Relaxed point defects in RbLaO2 (R-3m)

Each is one defect in a periodic cell, named by the atoms that it adds and removes. Nearby atoms may have rearranged, and its site needn't be the most stable one. Unless it was free, the lattice is the bulk crystal's, which may come from another functional.

O in place of one La atom (La11O25Rb12, charge -4, atomic moments summing to 0.9 μB), loosely relaxed in r2SCAN:
48
Lattice="-7.4754 2.158 -6.5363 -1.8688 -7.5529 -6.5363 -9.3442 1.079 6.5363" pbc="T T T"
O -11.112 -4.302 -10.924
La -9.297 -3.159 -9.765
O -9.371 -5.393 -8.561
O -5.681 -5.374 -8.598
O -11.118 -2.062 -8.558
O -7.472 -2.271 -8.541
Rb -15.009 -4.258 -6.578
Rb -9.212 -0.936 -6.597
Rb -3.924 -4.329 -6.462
Rb -5.715 -1.272 -6.471
Rb -12.911 -0.999 -6.444
Rb -11.046 -4.451 -6.303
Rb -7.674 -4.517 -6.268
O -6.827 -6.573 -4.626
O -9.323 -2.805 -4.592
O -16.83 -3.216 -4.473
O -13.085 -3.207 -4.52
O -5.609 -3.222 -4.386
O -11.207 0.088 -4.396
O -7.507 0.074 -4.41
La -13.07 -5.304 -3.271
La -11.218 -2.155 -3.262
La -3.681 -2.094 -3.268
La -5.631 1.096 -3.251
La -13.194 1.327 -3.287
La -7.531 -2.214 -3.241
La -14.969 -2.064 -3.242
La -9.387 1.119 -3.236
La -5.612 -5.321 -3.119
O -13.14 -1.066 -2.133
O -5.521 -1.02 -2.057
O -1.798 -1.016 -2.09
O -9.391 -1.077 -2.017
O -11.231 2.221 -1.961
O -11.562 -4.095 -1.908
O -7.175 -4.068 -1.842
O -15.01 1.73 -1.735
Rb -11.087 -6.378 -0.102
Rb -9.391 -3.306 -0.064
Rb -7.478 -0.13 -0.137
Rb -11.467 -0.049 -0.092
Rb -3.516 -0.029 -0.037
O -9.935 0.967 1.836
O -7.518 -2.213 2
O -11.266 -2.162 2.055
O -13.203 1.098 2.074
O -7.25 0.857 2.292
La -9.157 -0.757 3.143

Rb in place of one O atom (La12O23Rb13, charge +1, atomic moments summing to 1.3 μB), loosely relaxed in r2SCAN:
48
Lattice="-7.4754 2.158 -6.5363 -1.8688 -7.5529 -6.5363 -9.3442 1.079 6.5363" pbc="T T T"
La -9.311 -3.044 -10.17
O -7.622 -2.255 -8.651
O -5.603 -5.403 -8.649
O -11.097 -2.231 -8.646
Rb -9.614 -5.236 -7.945
Rb -15.062 -4.304 -6.553
Rb -9.34 -1.194 -6.615
Rb -7.125 -4.139 -6.375
Rb -11.716 -4.08 -6.246
O -3.746 -6.449 -4.53
O -16.771 -3.202 -4.52
O -11.323 -0.075 -4.55
O -7.44 -0.011 -4.473
O -5.508 -3.25 -4.397
O -9.381 -3.174 -4.419
O -7.395 -6.539 -4.309
O -13.122 -3.195 -4.305
O -14.939 -0.014 -4.336
La -9.523 0.964 -3.68
La -9.295 -5.382 -3.412
La -5.46 1.009 -3.385
La -7.453 -2.137 -3.252
La -13.052 -5.411 -3.161
La -5.559 -5.424 -3.198
La -14.968 -2.163 -3.222
La -11.234 -2.174 -3.16
La -3.736 -2.174 -3.231
La -13.103 1.07 -3.156
O -9.307 -0.929 -2.154
O -11.177 -4.324 -2.073
O -7.463 -4.313 -2.099
O -5.571 -1.176 -2.134
O -11.018 2.09 -2.106
O -14.962 2.157 -2.071
O -13.075 -1.069 -1.999
O -1.853 -1.099 -2.046
Rb -9.29 -3.276 -0.085
Rb -13.073 -3.229 -0.055
Rb -3.908 0.067 -0.057
Rb -5.617 -3.214 0.007
Rb -14.92 0.022 0.025
Rb -11.145 0.045 -0.002
Rb -7.514 -0.378 0.172
O -11.158 -2.094 1.942
O -13.048 1.088 2.063
O -9.379 1.066 2.129
La -9.328 -1.042 3.327
Rb -9.327 1.06 6.505

Rb in place of one O atom (La12O23Rb13, charge +3), loosely relaxed in r2SCAN:
48
Lattice="-7.4754 2.158 -6.5363 -1.8688 -7.5529 -6.5363 -9.3442 1.079 6.5363" pbc="T T T"
O -11.13 -4.362 -10.915
La -9.33 -2.95 -10.167
O -11.079 -2.238 -8.65
O -5.745 -5.476 -8.643
O -7.62 -2.236 -8.649
Rb -9.393 -5.405 -8.144
Rb -14.97 -4.28 -6.596
Rb -9.335 -1.171 -6.599
Rb -13.089 -1.082 -6.53
Rb -7.495 2.143 -6.53
Rb -11.555 -4.137 -6.268
Rb -7.162 -4.14 -6.27
O -11.375 -0.095 -4.57
O -7.455 -6.478 -4.439
O -16.89 -3.276 -4.417
O -9.338 -3.216 -4.443
O -7.472 0.091 -4.378
O -13.137 -3.248 -4.336
O -5.54 -3.2 -4.347
O -14.986 -0.037 -4.339
La -9.62 0.919 -3.667
La -5.355 0.954 -3.619
La -9.29 -5.359 -3.287
La -13.024 -5.415 -3.189
La -5.551 -5.425 -3.199
La -14.998 -2.183 -3.204
La -11.258 -2.196 -3.189
La -3.734 -2.156 -3.193
La -7.473 -2.1 -3.2
La -13.135 1.058 -3.187
O -11.209 -4.309 -2.053
O -7.432 -4.294 -2.071
O -1.865 -1.076 -2.053
O -9.336 -0.937 -2.14
O -5.607 -0.928 -2.114
O -11.083 2.095 -2.138
O -14.942 2.162 -2.057
O -13.112 -1.096 -2.048
Rb -9.316 -3.266 -0.065
Rb -3.811 0.053 -0.061
Rb -13.091 -3.213 -0.044
Rb -14.936 -0.018 -0.046
Rb -11.146 0.042 -0.02
Rb -7.485 -0.374 0.261
O -11.21 -2.016 1.976
O -12.965 1.014 1.982
O -9.298 1.108 2.103
La -9.333 -1.016 3.344

Rb in place of one O atom (La12O23Rb13, charge -1, atomic moments summing to 1.4 μB), loosely relaxed in r2SCAN:
48
Lattice="-7.4754 2.158 -6.5363 -1.8688 -7.5529 -6.5363 -9.3442 1.079 6.5363" pbc="T T T"
La -9.36 -3.163 -9.918
O -5.576 -5.41 -8.617
O -11.263 -2.102 -8.604
O -7.476 -2.122 -8.611
Rb -9.317 -5.387 -7.978
Rb -15 -4.3 -6.554
Rb -9.361 -1.128 -6.56
Rb -7.489 2.147 -6.472
Rb -11.503 -4.163 -6.385
Rb -7.17 -4.129 -6.352
O -3.823 -6.405 -4.567
O -7.448 -0.107 -4.558
O -7.484 -6.481 -4.472
O -16.733 -3.194 -4.54
O -9.357 -3.24 -4.467
O -11.192 0.012 -4.491
O -13.111 -3.217 -4.409
O -5.535 -3.203 -4.437
La -5.539 1.025 -3.382
La -9.396 1.057 -3.364
La -9.336 -5.392 -3.33
La -3.75 -2.164 -3.256
La -13.081 -5.394 -3.224
La -5.577 -5.411 -3.244
La -14.984 -2.174 -3.242
La -11.214 -2.153 -3.242
La -7.475 -2.125 -3.247
La -13.08 1.08 -3.243
O -11.217 -4.314 -2.089
O -7.492 -4.325 -2.097
O -13.066 -1.067 -2.07
O -9.374 -1.138 -2.092
O -5.589 -1.142 -2.072
O -1.872 -1.079 -2.074
O -14.953 2.152 -2.089
O -11.286 2.165 -2.089
Rb -9.357 -3.289 -0.01
Rb -13.032 -3.216 -0.013
Rb -5.622 -3.238 0.002
Rb -14.907 0.028 -0.013
Rb -11.154 0.032 -0.026
Rb -3.792 0.019 -0.03
Rb -7.503 -0.327 0.16
O -11.188 -2.167 2.021
O -13.072 1.108 2.016
O -7.472 -2.193 2.126
O -9.361 1.072 2.098
La -9.347 -1.081 3.31

Rb in place of one O atom (La12O23Rb13, charge -3), loosely relaxed in r2SCAN:
48
Lattice="-7.4754 2.158 -6.5363 -1.8688 -7.5529 -6.5363 -9.3442 1.079 6.5363" pbc="T T T"
La -9.342 -3.204 -9.838
O -5.486 -5.389 -8.566
O -11.289 -2.076 -8.566
O -7.399 -2.044 -8.551
Rb -9.342 -5.405 -8.011
Rb -15.024 -4.312 -6.544
Rb -9.356 -1.129 -6.543
Rb -11.477 -4.169 -6.437
Rb -7.216 -4.144 -6.405
Rb -7.506 2.132 -6.447
O -3.832 -6.393 -4.625
O -16.733 -3.195 -4.575
O -7.446 -0.122 -4.615
O -7.479 -6.484 -4.476
O -9.356 -3.233 -4.473
O -5.544 -3.211 -4.456
O -11.257 -0.024 -4.522
O -13.126 -3.234 -4.434
La -9.324 -5.386 -3.334
La -3.751 -2.168 -3.283
La -11.217 -2.145 -3.268
La -5.566 1.049 -3.322
La -13.075 1.074 -3.274
La -9.385 1.067 -3.327
La -13.082 -5.395 -3.24
La -5.553 -5.428 -3.248
La -14.992 -2.177 -3.229
La -7.475 -2.094 -3.245
O -11.204 -4.322 -2.097
O -7.499 -4.326 -2.096
O -13.05 -1.055 -2.064
O -1.875 -1.084 -2.076
O -14.949 2.165 -2.097
O -9.409 -1.2 -2.038
O -5.574 -1.174 -2.034
O -11.354 2.17 -2.039
Rb -9.381 -3.3 -0.005
Rb -5.653 -3.255 -0.006
Rb -12.994 -3.213 0.005
Rb -11.132 0.04 -0.005
Rb -3.784 0.019 -0.011
Rb -14.88 0.061 0.011
Rb -7.512 -0.293 0.105
O -11.175 -2.153 2.023
O -13.05 1.108 2.022
O -7.495 -2.196 2.096
O -9.338 1.088 2.078
La -9.345 -1.084 3.293

Rb in place of one O atom (La12O23Rb13, charge +2, atomic moments summing to 0.7 μB), relaxed in r2SCAN:
48
Lattice="-7.4754 2.158 -6.5363 -1.8688 -7.5529 -6.5363 -9.3442 1.079 6.5363" pbc="T T T"
La -9.33 -3.016 -10.159
O -11.085 -2.236 -8.664
O -5.781 -5.463 -8.64
O -7.624 -2.273 -8.642
Rb -9.404 -5.423 -8.028
Rb -14.979 -4.266 -6.62
Rb -9.347 -1.206 -6.596
Rb -13.099 -1.086 -6.503
Rb -11.56 -4.115 -6.274
Rb -7.152 -4.134 -6.283
O -11.348 -0.078 -4.554
O -3.72 -6.469 -4.489
O -16.813 -3.235 -4.515
O -7.462 0.011 -4.493
O -7.398 -6.534 -4.382
O -9.358 -3.141 -4.375
O -13.128 -3.237 -4.313
O -5.532 -3.194 -4.346
O -14.973 -0.038 -4.317
La -9.555 0.957 -3.682
La -5.412 0.981 -3.618
La -9.305 -5.373 -3.406
La -13.044 -5.41 -3.164
La -5.562 -5.427 -3.207
La -14.991 -2.179 -3.214
La -11.244 -2.175 -3.161
La -3.733 -2.152 -3.208
La -7.479 -2.101 -3.209
La -13.114 1.063 -3.16
O -11.206 -4.308 -2.061
O -7.454 -4.303 -2.099
O -9.308 -0.892 -2.132
O -5.61 -0.928 -2.124
O -11.034 2.097 -2.132
O -14.941 2.16 -2.062
O -13.103 -1.088 -2.013
O -1.887 -1.09 -2.02
Rb -11.204 -6.468 -0.053
Rb -9.314 -3.282 -0.081
Rb -3.842 0.06 -0.062
Rb -13.09 -3.207 -0.029
Rb -14.932 -0.022 -0.029
Rb -11.116 0.058 -0.002
Rb -7.471 -0.393 0.26
O -11.201 -2.059 1.986
O -12.994 1.043 1.988
O -9.398 1.05 2.186
La -9.337 -1.037 3.368

Rb in place of one O atom (La12O23Rb13, charge -2, atomic moments summing to 0.7 μB), loosely relaxed in r2SCAN:
48
Lattice="-7.4754 2.158 -6.5363 -1.8688 -7.5529 -6.5363 -9.3442 1.079 6.5363" pbc="T T T"
La -9.335 -3.189 -9.893
O -5.517 -5.411 -8.573
O -11.286 -2.09 -8.584
O -7.462 -2.088 -8.574
Rb -9.315 -5.39 -7.976
Rb -15 -4.304 -6.555
Rb -9.375 -1.116 -6.556
Rb -7.51 2.131 -6.463
Rb -11.505 -4.18 -6.397
Rb -7.174 -4.12 -6.385
O -3.83 -6.41 -4.581
O -16.723 -3.19 -4.6
O -7.451 -0.125 -4.593
O -7.485 -6.482 -4.478
O -9.357 -3.238 -4.471
O -5.535 -3.203 -4.453
O -11.216 -0.004 -4.498
O -13.121 -3.216 -4.409
La -5.558 1.062 -3.362
La -9.332 -5.387 -3.328
La -5.563 -5.41 -3.256
La -3.75 -2.165 -3.267
La -11.217 -2.149 -3.255
La -7.467 -2.108 -3.26
La -13.078 1.077 -3.254
La -9.39 1.056 -3.335
La -13.089 -5.395 -3.229
La -15.005 -2.192 -3.224
O -11.21 -4.311 -2.094
O -7.489 -4.321 -2.103
O -13.066 -1.068 -2.063
O -9.375 -1.144 -2.086
O -1.878 -1.082 -2.076
O -14.95 2.157 -2.094
O -11.314 2.179 -2.082
O -5.586 -1.162 -2.05
Rb -9.357 -3.291 -0.014
Rb -13.008 -3.214 0.003
Rb -5.64 -3.249 0.004
Rb -14.889 0.046 0.002
Rb -11.142 0.044 -0.026
Rb -3.786 0.002 -0.025
Rb -7.537 -0.327 0.146
O -11.174 -2.16 2.022
O -13.058 1.107 2.019
O -7.478 -2.202 2.128
O -9.349 1.074 2.091
La -9.349 -1.088 3.312

Rb in place of one La atom (La11O24Rb13, charge -2), loosely relaxed in r2SCAN:
48
Lattice="-7.4754 2.158 -6.5363 -1.8688 -7.5529 -6.5363 -9.3442 1.079 6.5363" pbc="T T T"
La -9.351 -3.236 -9.801
O -9.341 -5.398 -8.58
O -5.654 -5.369 -8.633
O -7.474 -2.211 -8.638
O -11.166 -2.145 -8.607
Rb -14.983 -4.311 -6.576
Rb -11.175 -4.326 -6.494
Rb -7.529 -4.349 -6.485
Rb -3.836 -4.31 -6.528
Rb -5.648 -1.168 -6.529
Rb -12.974 -1.018 -6.507
Rb -9.301 -0.996 -6.549
O -7.185 -6.618 -4.581
O -9.322 -2.915 -4.579
O -16.821 -3.238 -4.491
O -13.079 -3.246 -4.52
O -3.688 -6.503 -4.444
O -5.613 -3.244 -4.448
O -11.179 0.016 -4.409
O -7.475 0.049 -4.438
La -13.06 -5.392 -3.293
Rb -9.342 -5.395 -3.269
La -14.939 -2.159 -3.299
La -11.2 -2.186 -3.27
La -3.736 -2.161 -3.268
La -13.09 1.103 -3.267
La -5.602 1.071 -3.268
La -5.623 -5.404 -3.247
La -7.488 -2.175 -3.243
La -9.35 1.078 -3.24
O -13.111 -1.097 -2.127
O -1.863 -1.075 -2.09
O -5.568 -1.047 -2.072
O -11.5 -4.174 -1.956
O -9.34 -1.084 -2.023
O -14.97 1.834 -1.959
O -11.212 2.163 -2.017
O -7.189 -4.158 -1.932
Rb -11.156 -6.449 -0.054
Rb -9.344 -3.269 -0.045
Rb -11.318 -0.066 -0.026
Rb -7.467 0.025 0.04
Rb -3.639 -0.01 -0.008
O -9.625 0.918 1.931
O -7.478 -2.153 2.023
O -11.248 -2.197 2.072
O -13.129 1.063 2.073
La -9.33 -1.067 3.244

Rb in place of one La atom (La11O24Rb13, charge -1, atomic moments summing to 0.8 μB), loosely relaxed in r2SCAN:
48
Lattice="-7.4754 2.158 -6.5363 -1.8688 -7.5529 -6.5363 -9.3442 1.079 6.5363" pbc="T T T"
La -9.346 -3.245 -9.802
O -9.351 -5.403 -8.583
O -5.639 -5.376 -8.635
O -7.472 -2.202 -8.64
O -11.163 -2.147 -8.612
Rb -14.964 -4.315 -6.564
Rb -9.305 -0.996 -6.555
Rb -11.195 -4.321 -6.506
Rb -7.525 -4.342 -6.504
Rb -3.827 -4.307 -6.521
Rb -5.644 -1.171 -6.522
Rb -12.986 -1.026 -6.509
O -7.207 -6.608 -4.576
O -9.338 -2.934 -4.574
O -16.812 -3.232 -4.488
O -13.074 -3.249 -4.494
O -3.703 -6.495 -4.441
O -5.619 -3.241 -4.448
O -11.194 0.013 -4.411
O -7.476 0.039 -4.435
La -13.091 -5.404 -3.297
Rb -9.342 -5.396 -3.269
La -14.947 -2.161 -3.295
La -11.206 -2.168 -3.264
La -3.735 -2.162 -3.269
La -13.084 1.087 -3.274
La -5.606 1.082 -3.268
La -5.596 -5.392 -3.24
La -7.471 -2.158 -3.241
La -9.343 1.081 -3.243
O -13.095 -1.094 -2.126
O -5.571 -1.051 -2.078
O -1.855 -1.08 -2.088
O -11.478 -4.184 -1.962
O -9.332 -1.086 -2.038
O -14.953 1.851 -1.964
O -11.216 2.166 -2.041
O -7.204 -4.172 -1.943
Rb -11.16 -6.453 -0.034
Rb -9.344 -3.258 -0.036
Rb -11.306 -0.056 -0.025
Rb -7.469 0.017 0.034
Rb -3.647 -0.013 -0.017
O -9.611 0.931 1.942
O -7.485 -2.151 2.037
O -11.244 -2.194 2.076
O -13.133 1.062 2.077
La -9.348 -1.084 3.241

La in place of one O atom (La13O23Rb12, charge +1, atomic moments summing to 1.2 μB), loosely relaxed in r2SCAN:
48
Lattice="-7.4754 2.158 -6.5363 -1.8688 -7.5529 -6.5363 -9.3442 1.079 6.5363" pbc="T T T"
La -9.338 -3.127 -9.942
O -5.608 -5.421 -8.634
O -11.22 -2.125 -8.636
O -7.501 -2.149 -8.631
La -9.359 -5.404 -8.089
Rb -14.995 -4.285 -6.562
Rb -9.344 -1.153 -6.579
Rb -13.067 -1.069 -6.527
Rb -7.489 2.15 -6.523
Rb -11.518 -4.14 -6.326
Rb -7.188 -4.145 -6.328
O -7.47 -6.492 -4.452
O -3.782 -6.442 -4.5
O -16.765 -3.204 -4.508
O -9.358 -3.223 -4.45
O -7.467 -0.056 -4.504
O -11.195 0.012 -4.509
O -13.097 -3.221 -4.393
O -5.563 -3.213 -4.421
La -9.46 1.013 -3.476
La -5.508 1.029 -3.404
La -9.328 -5.384 -3.335
La -13.062 -5.401 -3.212
La -5.589 -5.407 -3.23
La -14.968 -2.168 -3.239
La -11.223 -2.172 -3.21
La -3.755 -2.165 -3.246
La -7.479 -2.131 -3.234
La -13.1 1.081 -3.205
O -11.211 -4.315 -2.085
O -7.479 -4.315 -2.094
O -13.065 -1.069 -2.06
O -5.586 -1.098 -2.099
O -1.872 -1.083 -2.088
O -9.36 -1.047 -2.104
O -11.197 2.131 -2.104
O -14.949 2.162 -2.084
Rb -9.337 -3.289 -0.023
Rb -13.054 -3.228 -0.014
Rb -14.928 0.021 -0.016
Rb -11.172 0.026 -0.007
Rb -3.799 0.043 -0.045
Rb -7.48 -0.349 0.216
O -11.192 -2.208 2.046
O -13.117 1.122 2.045
O -7.468 -2.179 2.143
O -9.363 1.065 2.091
La -9.335 -1.06 3.328

La in place of one O atom (La13O23Rb12, charge +3), loosely relaxed in r2SCAN:
48
Lattice="-7.4754 2.158 -6.5363 -1.8688 -7.5529 -6.5363 -9.3442 1.079 6.5363" pbc="T T T"
O -11.144 -4.468 -11.071
La -9.278 -3.154 -9.898
O -11.212 -2.188 -8.663
O -5.611 -5.386 -8.604
O -7.469 -2.164 -8.607
Rb -9.412 -1.821 -6.668
Rb -7.243 -4.18 -6.451
Rb -13.035 -1.05 -6.462
Rb -14.747 -4.274 -6.433
Rb -11.343 -4.406 -6.274
La -9.246 1.13 -5.714
O -7.568 0.122 -4.533
O -10.926 0.163 -4.512
O -16.75 -3.199 -4.385
O -7.45 -6.442 -4.334
O -13.012 -3.223 -4.31
O -9.304 -3.229 -4.33
O -5.538 -3.198 -4.329
O -14.901 0.054 -4.309
La -5.503 1.092 -3.361
La -9.279 -5.358 -3.293
La -5.594 -5.364 -3.197
La -11.179 -2.154 -3.17
La -7.44 -2.152 -3.203
La -14.904 -2.131 -3.189
La -13.063 1.113 -3.168
La -13.041 -5.344 -3.083
La -3.753 -2.162 -3.138
La -9.415 1.042 -2.594
O -5.63 -1.06 -2.121
O -7.425 -4.284 -2.041
O -11.168 -4.202 -2.029
O -13.015 -1.035 -2.033
O -14.836 2.138 -2.027
O -9.31 -1.075 -1.887
O -11.196 2.189 -1.885
O -1.804 -1.042 -1.53
Rb -10.479 -6.046 -0.181
Rb -4.406 0.305 -0.128
Rb -13.039 -3.202 0.058
Rb -9.205 -3.076 0.105
Rb -14.9 0.02 0.061
Rb -11.318 -0.058 0.219
Rb -7.615 -0.062 0.261
O -11.183 -2.098 2.225
O -13.014 1.082 2.223
O -9.387 1.056 2.281
La -9.284 -1.067 3.451

La in place of one O atom (La13O23Rb12, charge +5), loosely relaxed in r2SCAN:
48
Lattice="-7.4754 2.158 -6.5363 -1.8688 -7.5529 -6.5363 -9.3442 1.079 6.5363" pbc="T T T"
Rb -9.334 -5.399 -13.025
O -10.887 -4.522 -10.611
O -7.835 -4.517 -10.557
La -9.258 -2.608 -10.075
La -9.458 -5.421 -9.254
O -11.065 -2.205 -8.659
O -5.641 -5.464 -8.588
O -7.565 -2.145 -8.606
Rb -14.886 -4.333 -6.605
Rb -9.352 -1.143 -6.572
Rb -11.347 -4.214 -6.359
Rb -7.346 -4.242 -6.352
O -11.55 -0.207 -4.657
O -7.399 -6.492 -4.376
O -13.169 -3.314 -4.361
O -9.319 -3.163 -4.376
O -5.587 -3.224 -4.35
O -7.494 0.399 -4.034
La -9.972 0.707 -3.575
La -5.04 0.846 -3.501
La -12.918 -5.435 -3.19
La -5.582 -5.414 -3.191
La -9.242 -5.334 -3.249
La -11.327 -2.312 -3.214
La -14.984 -2.174 -3.174
La -3.748 -2.166 -3.182
La -7.481 -2.13 -3.187
La -13.263 1.056 -3.218
O -7.385 -4.264 -2.093
O -13.18 -1.134 -2.085
O -9.392 -0.991 -2.137
O -5.56 -0.957 -2.11
O -11.134 2.082 -2.141
O -11.182 -4.336 -2.018
O -1.889 -1.093 -2.049
O -14.942 2.195 -2.022
Rb -9.32 -3.169 -0.079
Rb -11.125 0.065 -0.05
Rb -5.713 -3.297 -0.002
Rb -13.115 -3.202 -0.022
Rb -14.936 -0.045 -0.02
Rb -3.786 0.021 -0.025
Rb -7.455 -0.161 0.165
O -11.185 -1.864 1.893
O -12.844 0.955 1.913
O -9.224 1.152 2.137
O -7.576 -2.186 2.172
La -9.289 -0.912 3.344

La in place of one O atom (La13O23Rb12, charge -1), loosely relaxed in r2SCAN:
48
Lattice="-7.4754 2.158 -6.5363 -1.8688 -7.5529 -6.5363 -9.3442 1.079 6.5363" pbc="T T T"
La -9.341 -3.209 -9.832
O -5.507 -5.39 -8.597
O -11.278 -2.09 -8.605
O -7.421 -2.073 -8.594
La -9.348 -5.4 -8.082
Rb -15.028 -4.302 -6.553
Rb -9.354 -1.139 -6.55
Rb -7.511 2.135 -6.491
Rb -11.498 -4.163 -6.407
Rb -7.191 -4.139 -6.406
O -3.813 -6.424 -4.564
O -7.462 -0.093 -4.561
O -7.472 -6.488 -4.464
O -16.756 -3.201 -4.549
O -9.356 -3.225 -4.465
O -5.561 -3.214 -4.451
O -11.176 0.021 -4.455
O -13.11 -3.219 -4.436
La -9.332 -5.387 -3.354
La -5.583 -5.413 -3.254
La -3.75 -2.165 -3.261
La -7.48 -2.127 -3.253
La -9.368 1.07 -3.314
La -5.573 1.066 -3.301
La -13.08 -5.393 -3.239
La -14.978 -2.176 -3.245
La -11.209 -2.162 -3.241
La -13.085 1.084 -3.243
O -11.206 -4.328 -2.098
O -7.487 -4.323 -2.102
O -9.387 -1.162 -2.065
O -5.581 -1.166 -2.071
O -13.056 -1.063 -2.068
O -1.869 -1.078 -2.085
O -14.957 2.17 -2.099
O -11.31 2.166 -2.066
Rb -9.372 -3.308 -0.017
Rb -13.009 -3.226 0.001
Rb -5.605 -3.232 -0.007
Rb -11.142 0.039 -0.009
Rb -3.799 0.029 -0.018
Rb -14.902 0.058 0
Rb -7.496 -0.318 0.132
O -11.191 -2.217 2.073
O -7.476 -2.192 2.099
O -13.118 1.126 2.071
O -9.357 1.074 2.075
La -9.343 -1.078 3.297

La in place of one O atom (La13O23Rb12, charge +2, atomic moments summing to 0.7 μB), loosely relaxed in r2SCAN:
48
Lattice="-7.4754 2.158 -6.5363 -1.8688 -7.5529 -6.5363 -9.3442 1.079 6.5363" pbc="T T T"
La -9.286 -3.153 -9.905
O -11.207 -2.178 -8.666
O -5.613 -5.375 -8.593
O -7.461 -2.17 -8.591
Rb -9.396 -1.781 -6.683
Rb -13.057 -1.067 -6.474
Rb -14.768 -4.276 -6.446
Rb -7.262 -4.192 -6.446
Rb -11.367 -4.333 -6.293
La -9.293 1.113 -5.589
O -3.667 -6.559 -4.542
O -11.044 0.101 -4.541
O -7.516 0.102 -4.548
O -7.451 -6.438 -4.359
O -16.758 -3.201 -4.399
O -9.302 -3.236 -4.358
O -5.511 -3.183 -4.352
O -13.037 -3.239 -4.289
O -14.927 0.041 -4.289
La -5.508 1.086 -3.374
La -9.278 -5.36 -3.303
La -5.588 -5.374 -3.223
La -14.904 -2.13 -3.184
La -11.172 -2.138 -3.184
La -7.447 -2.149 -3.226
La -13.044 1.11 -3.183
La -13.038 -5.342 -3.058
La -3.738 -2.154 -3.146
La -9.388 1.053 -2.484
O -7.422 -4.281 -2.051
O -5.622 -1.062 -2.131
O -11.157 -4.195 -2.021
O -13.018 -1.038 -2.023
O -14.824 2.143 -2.019
O -9.278 -1.161 -1.938
O -11.251 2.257 -1.936
O -1.805 -1.041 -1.472
Rb -10.543 -6.085 -0.183
Rb -4.375 0.304 -0.15
Rb -13.029 -3.182 0.052
Rb -9.22 -3.097 0.093
Rb -14.875 0.017 0.054
Rb -7.567 -0.126 0.243
Rb -11.268 -0.03 0.213
O -11.165 -2.083 2.227
O -12.991 1.088 2.224
O -9.386 1.056 2.347
La -9.277 -1.067 3.475

La in place of one O atom (La13O23Rb12, charge +4, atomic moments summing to 0.4 μB), loosely relaxed in r2SCAN:
48
Lattice="-7.4754 2.158 -6.5363 -1.8688 -7.5529 -6.5363 -9.3442 1.079 6.5363" pbc="T T T"
O -11.124 -4.474 -11.052
La -9.276 -3.118 -9.917
O -11.194 -2.225 -8.656
O -5.642 -5.395 -8.601
O -7.493 -2.188 -8.6
Rb -9.414 -1.779 -6.656
Rb -13.043 -1.056 -6.458
Rb -5.563 -1.07 -6.485
Rb -14.724 -4.287 -6.447
Rb -7.275 -4.2 -6.425
Rb -11.324 -4.391 -6.262
La -9.217 1.152 -5.731
O -10.887 0.188 -4.454
O -7.568 0.152 -4.514
O -7.463 -6.433 -4.353
O -16.762 -3.205 -4.364
O -9.304 -3.245 -4.352
O -13.012 -3.245 -4.313
O -5.541 -3.198 -4.325
La -5.471 1.077 -3.382
La -9.278 -5.357 -3.269
La -5.602 -5.37 -3.206
La -11.186 -2.161 -3.173
La -7.452 -2.159 -3.208
La -14.907 -2.134 -3.191
La -13.072 1.109 -3.17
La -13.034 -5.347 -3.08
La -3.768 -2.17 -3.125
La -9.409 1.043 -2.644
O -13.013 -1.037 -2.057
O -5.657 -1.026 -2.117
O -7.416 -4.278 -2.044
O -11.175 -4.204 -2.031
O -14.84 2.133 -2.029
O -9.318 -1.044 -1.903
O -11.169 2.167 -1.903
O -1.815 -1.048 -1.523
Rb -10.449 -6.03 -0.175
Rb -4.376 0.289 -0.119
Rb -13.053 -3.205 0.047
Rb -9.207 -3.051 0.092
Rb -11.334 -0.069 0.224
Rb -7.597 -0.057 0.275
O -11.196 -2.114 2.228
O -7.443 -2.094 2.225
O -13.034 1.077 2.226
O -9.383 1.057 2.279
La -9.28 -1.064 3.456

La in place of one O atom (La13O23Rb12, charge -2, atomic moments summing to 0.6 μB), loosely relaxed in r2SCAN:
48
Lattice="-7.4754 2.158 -6.5363 -1.8688 -7.5529 -6.5363 -9.3442 1.079 6.5363" pbc="T T T"
La -9.343 -3.198 -9.886
O -5.512 -5.386 -8.592
O -7.422 -2.087 -8.586
La -9.339 -5.397 -8.108
Rb -15.04 -4.296 -6.577
Rb -9.362 -1.166 -6.546
Rb -7.513 2.132 -6.502
Rb -11.547 -4.125 -6.424
Rb -7.174 -4.125 -6.409
O -3.827 -6.418 -4.605
O -16.737 -3.195 -4.589
O -7.458 -0.11 -4.6
O -5.558 -3.215 -4.451
O -11.197 0.007 -4.456
O -7.405 -6.531 -4.399
O -13.115 -3.214 -4.405
O -9.357 -3.14 -4.385
La -9.334 -5.387 -3.481
La -3.744 -2.164 -3.271
La -9.368 1.074 -3.342
La -5.578 1.068 -3.342
La -13.082 -5.396 -3.212
La -5.574 -5.418 -3.244
La -14.984 -2.182 -3.235
La -11.208 -2.153 -3.21
La -7.477 -2.116 -3.236
La -13.076 1.079 -3.219
O -11.2 -4.328 -2.1
O -7.485 -4.324 -2.12
O -3.796 -4.23 -2.08
O -5.556 -1.173 -2.081
O -1.889 -1.094 -2.05
O -14.951 2.171 -2.104
O -11.303 2.161 -2.056
O -13.074 -1.072 -2.032
O -9.387 -1.149 -2.044
Rb -9.371 -3.322 -0.032
Rb -13.008 -3.222 0.008
Rb -5.612 -3.228 0.002
Rb -14.891 0.048 0.004
Rb -3.828 0.034 -0.024
Rb -11.108 0.064 -0.006
Rb -7.496 -0.352 0.133
O -11.18 -2.188 2.046
O -13.093 1.121 2.048
O -7.475 -2.201 2.121
O -9.431 1.025 2.165
La -9.344 -1.084 3.327
